Relaxed structures from a DFT study of CH3OH adsorbed on Rh(111) precovered with 6.0 CO per nm²

They can include metastable forms and reference structures, such as a clean host or a free molecule. Learned potentials proposed many of the starting structures, and made any amorphous part.

A slab (C7H4O7Rh64), relaxed in rev-vdW-DF2 with the first 32 atoms held:
82
Lattice="10.7803 0 0 -5.3901 9.336 0 0 0 25" pbc="T T F"
Rh 0 1.556 6
Rh 2.695 1.556 6
Rh 5.39 1.556 6
Rh 8.085 1.556 6
Rh -1.347 3.89 6
Rh 1.347 3.89 6
Rh 4.043 3.89 6
Rh 6.738 3.89 6
Rh -2.695 6.224 6
Rh 0 6.224 6
Rh 2.695 6.224 6
Rh 5.39 6.224 6
Rh -4.043 8.558 6
Rh -1.348 8.558 6
Rh 1.348 8.558 6
Rh 4.043 8.558 6
Rh 1.347 0.778 8.2
Rh 4.043 0.778 8.2
Rh 6.738 0.778 8.2
Rh 9.433 0.778 8.2
Rh 0 3.112 8.2
Rh 2.695 3.112 8.2
Rh 5.39 3.112 8.2
Rh 8.085 3.112 8.2
Rh -1.347 5.446 8.2
Rh 1.347 5.446 8.2
Rh 4.043 5.446 8.2
Rh 6.738 5.446 8.2
Rh -2.695 7.78 8.2
Rh 0 7.78 8.2
Rh 2.695 7.78 8.2
Rh 5.39 7.78 8.2
Rh 4.042 2.329 10.348
Rh 6.735 2.326 10.345
Rh 2.686 0.004 10.363
Rh 5.384 0.003 10.367
Rh 8.086 0 10.366
Rh 10.775 0.007 10.358
Rh -1.344 2.334 10.37
Rh 1.343 2.332 10.37
Rh -2.698 4.673 10.358
Rh -0.004 4.674 10.37
Rh 2.686 4.673 10.367
Rh 5.384 4.683 10.38
Rh -1.341 7.003 10.36
Rh 1.345 7.002 10.362
Rh 4.048 6.992 10.384
Rh 6.732 6.993 10.375
Rh 5.373 1.625 12.512
Rh 2.714 1.542 12.594
Rh 8.045 1.548 12.576
Rh -0.007 1.576 12.578
Rh 4.039 3.866 12.585
Rh 6.724 3.866 12.57
Rh -2.706 6.218 12.566
Rh 2.694 6.207 12.583
Rh -0.008 6.278 12.566
Rh 5.387 6.267 12.619
Rh -4.065 8.559 12.574
Rh 4.042 8.56 12.589
Rh -1.347 3.889 12.673
Rh 1.33 3.885 12.654
Rh -1.352 8.562 12.68
Rh 1.332 8.558 12.667
C 2.655 0.007 14.008
C 8.084 0.039 13.997
C 2.693 4.67 14
C 8.072 4.673 13.96
C -0.027 3.085 14.076
C -0.004 7.771 14.083
O 5.454 6.1 14.789
O 7.896 4.788 15.143
H 6.317 5.729 15.088
O 2.527 0.043 15.186
O 8.176 0.118 15.177
O -0.013 2.961 15.249
O 2.775 4.719 15.18
O -0.001 7.642 15.256
H 3.924 7.214 15.605
H 5.518 8.056 15.584
C 5.002 7.098 15.742
H 5.204 6.718 16.752

A slab (C7H4O7Rh64), relaxed in rev-vdW-DF2 with the first 32 atoms held:
82
Lattice="10.7803 0 0 -5.3901 9.336 0 0 0 25" pbc="T T F"
Rh 0 1.556 6
Rh 2.695 1.556 6
Rh 5.39 1.556 6
Rh 8.085 1.556 6
Rh -1.347 3.89 6
Rh 1.347 3.89 6
Rh 4.043 3.89 6
Rh 6.738 3.89 6
Rh -2.695 6.224 6
Rh 0 6.224 6
Rh 2.695 6.224 6
Rh 5.39 6.224 6
Rh -4.043 8.558 6
Rh -1.348 8.558 6
Rh 1.348 8.558 6
Rh 4.043 8.558 6
Rh 1.347 0.778 8.2
Rh 4.043 0.778 8.2
Rh 6.738 0.778 8.2
Rh 9.433 0.778 8.2
Rh 0 3.112 8.2
Rh 2.695 3.112 8.2
Rh 5.39 3.112 8.2
Rh 8.085 3.112 8.2
Rh -1.347 5.446 8.2
Rh 1.347 5.446 8.2
Rh 4.043 5.446 8.2
Rh 6.738 5.446 8.2
Rh -2.695 7.78 8.2
Rh 0 7.78 8.2
Rh 2.695 7.78 8.2
Rh 5.39 7.78 8.2
Rh 1.357 2.338 10.367
Rh 4.045 2.335 10.352
Rh 6.725 2.336 10.364
Rh 9.421 2.336 10.363
Rh -2.696 4.67 10.351
Rh 0.006 4.665 10.374
Rh 2.69 4.668 10.384
Rh 5.388 4.668 10.364
Rh -1.354 7.027 10.381
Rh 1.341 7.013 10.357
Rh 4.041 7.006 10.36
Rh 6.732 7.006 10.364
Rh -2.695 9.332 10.367
Rh 0.005 9.329 10.371
Rh 2.692 9.333 10.369
Rh 5.38 9.332 10.361
Rh 2.672 1.572 12.511
Rh -1.353 3.941 12.515
Rh -0.006 1.562 12.581
Rh 5.369 1.564 12.585
Rh 1.308 3.846 12.606
Rh 4.02 3.897 12.58
Rh 6.756 3.872 12.587
Rh -2.704 6.203 12.59
Rh -0.032 6.208 12.564
Rh 2.701 6.224 12.628
Rh 1.33 8.534 12.609
Rh -4.056 8.567 12.593
Rh 4.023 8.605 12.575
Rh 8.079 1.557 12.678
Rh 5.371 6.217 12.652
Rh -1.364 8.598 12.687
C 9.475 0.789 14.03
C 6.701 2.343 14.011
C 4.051 5.424 14.048
C 1.334 6.985 13.966
C 6.721 7.001 13.995
C -1.367 8.905 14.505
O 1.154 3.899 14.805
H 1.362 4.798 15.145
O 9.575 0.738 15.209
O 6.582 2.393 15.19
O 4.009 5.311 15.227
O 1.222 6.879 15.153
O -3.96 7.064 15.175
H 1.382 1.933 15.363
H 2.883 2.925 15.53
O -1.374 9.093 15.642
C 1.791 2.907 15.655
H 1.524 3.12 16.699

A slab (C7H4O7Rh64), relaxed in rev-vdW-DF2 with the first 32 atoms held:
82
Lattice="10.7803 0 0 -5.3901 9.336 0 0 0 25" pbc="T T F"
Rh 0 1.556 6
Rh 2.695 1.556 6
Rh 5.39 1.556 6
Rh 8.085 1.556 6
Rh -1.347 3.89 6
Rh 1.347 3.89 6
Rh 4.043 3.89 6
Rh 6.738 3.89 6
Rh -2.695 6.224 6
Rh 0 6.224 6
Rh 2.695 6.224 6
Rh 5.39 6.224 6
Rh -4.043 8.558 6
Rh -1.348 8.558 6
Rh 1.348 8.558 6
Rh 4.043 8.558 6
Rh 1.347 0.778 8.2
Rh 4.043 0.778 8.2
Rh 6.738 0.778 8.2
Rh 9.433 0.778 8.2
Rh 0 3.112 8.2
Rh 2.695 3.112 8.2
Rh 5.39 3.112 8.2
Rh 8.085 3.112 8.2
Rh -1.347 5.446 8.2
Rh 1.347 5.446 8.2
Rh 4.043 5.446 8.2
Rh 6.738 5.446 8.2
Rh -2.695 7.78 8.2
Rh 0 7.78 8.2
Rh 2.695 7.78 8.2
Rh 5.39 7.78 8.2
Rh 4.045 6.994 10.348
Rh -0.006 0.014 10.353
Rh 2.692 0.008 10.366
Rh 5.382 0.013 10.353
Rh 8.079 0.01 10.366
Rh -1.348 2.338 10.363
Rh 1.343 2.335 10.357
Rh 4.046 2.339 10.364
Rh 6.734 2.337 10.365
Rh -0.005 4.677 10.394
Rh 2.689 4.668 10.359
Rh 5.387 4.667 10.375
Rh 8.08 4.669 10.365
Rh -1.34 6.989 10.385
Rh 1.339 6.992 10.374
Rh 6.74 6.993 10.351
Rh 5.38 6.293 12.513
Rh 2.685 1.543 12.579
Rh 8.079 1.537 12.595
Rh -0.009 1.583 12.574
Rh 5.383 1.586 12.572
Rh 1.339 3.883 12.633
Rh -2.721 6.218 12.576
Rh 2.702 6.223 12.559
Rh -0.006 6.297 12.625
Rh -4.074 8.544 12.583
Rh 4.056 8.544 12.587
Rh -1.344 8.56 12.592
Rh 1.321 8.555 12.572
Rh -1.361 3.886 12.659
Rh 4.04 3.896 12.69
Rh 6.723 3.893 12.667
C 2.659 0.013 13.948
C 2.686 9.319 13.95
C -2.71 4.694 14.047
C 2.703 4.698 14.006
C -0.025 3.059 14.061
C 5.363 3.083 14.085
O 0.085 6.161 14.802
O 2.64 0.028 15.136
H 0.952 5.8 15.101
O 2.666 9.291 15.138
O -0.004 2.972 15.237
O -2.711 4.828 15.222
O 2.596 4.894 15.183
O 5.38 2.947 15.257
H -1.447 7.271 15.617
H 0.143 8.122 15.583
C -0.367 7.162 15.75
H -0.157 6.789 16.762

A slab (C7H4O7Rh64), relaxed in rev-vdW-DF2 with the first 32 atoms held:
82
Lattice="10.7803 0 0 -5.3901 9.336 0 0 0 25" pbc="T T F"
Rh 0 1.556 6
Rh 2.695 1.556 6
Rh 5.39 1.556 6
Rh 8.085 1.556 6
Rh -1.347 3.89 6
Rh 1.347 3.89 6
Rh 4.043 3.89 6
Rh 6.738 3.89 6
Rh -2.695 6.224 6
Rh 0 6.224 6
Rh 2.695 6.224 6
Rh 5.39 6.224 6
Rh -4.043 8.558 6
Rh -1.348 8.558 6
Rh 1.348 8.558 6
Rh 4.043 8.558 6
Rh 1.347 0.778 8.2
Rh 4.043 0.778 8.2
Rh 6.738 0.778 8.2
Rh 9.433 0.778 8.2
Rh 0 3.112 8.2
Rh 2.695 3.112 8.2
Rh 5.39 3.112 8.2
Rh 8.085 3.112 8.2
Rh -1.347 5.446 8.2
Rh 1.347 5.446 8.2
Rh 4.043 5.446 8.2
Rh 6.738 5.446 8.2
Rh -2.695 7.78 8.2
Rh 0 7.78 8.2
Rh 2.695 7.78 8.2
Rh 5.39 7.78 8.2
Rh -1.344 7.002 10.346
Rh -0.008 0.012 10.352
Rh 2.689 0.008 10.364
Rh 5.384 0.03 10.384
Rh 8.082 0.006 10.364
Rh -1.347 2.338 10.366
Rh 1.346 2.337 10.365
Rh 4.038 2.334 10.362
Rh 6.736 2.33 10.357
Rh -0.006 4.673 10.368
Rh 2.696 4.665 10.368
Rh 5.385 4.679 10.381
Rh 8.074 4.666 10.361
Rh 1.345 7.001 10.351
Rh 4.048 6.992 10.384
Rh 6.728 6.995 10.375
Rh -0.013 6.295 12.51
Rh 2.69 1.543 12.592
Rh 8.068 1.549 12.576
Rh -0.008 1.585 12.569
Rh 4.026 3.89 12.589
Rh 6.73 3.885 12.571
Rh -2.684 6.226 12.566
Rh 2.665 6.22 12.58
Rh 5.385 6.266 12.617
Rh -1.345 8.537 12.592
Rh 1.326 8.535 12.589
Rh -4.078 8.554 12.572
Rh 4.051 8.557 12.59
Rh 5.38 1.592 12.676
Rh -1.346 3.894 12.686
Rh 1.324 3.891 12.665
C -2.736 9.304 13.948
C 2.692 9.335 13.944
C -2.704 4.686 13.966
C 2.684 4.682 14.005
C -0.029 3.083 14.083
C 5.353 1.917 14.498
O 5.451 6.098 14.788
O 8.056 0.024 15.133
O 7.889 4.798 15.148
H 6.321 5.735 15.08
O -2.742 9.292 15.137
O 2.772 4.735 15.186
O -0.013 2.949 15.255
O 5.342 2.093 15.636
H 3.935 7.238 15.592
H 5.541 8.052 15.585
C 5.01 7.102 15.738
H 5.197 6.718 16.75
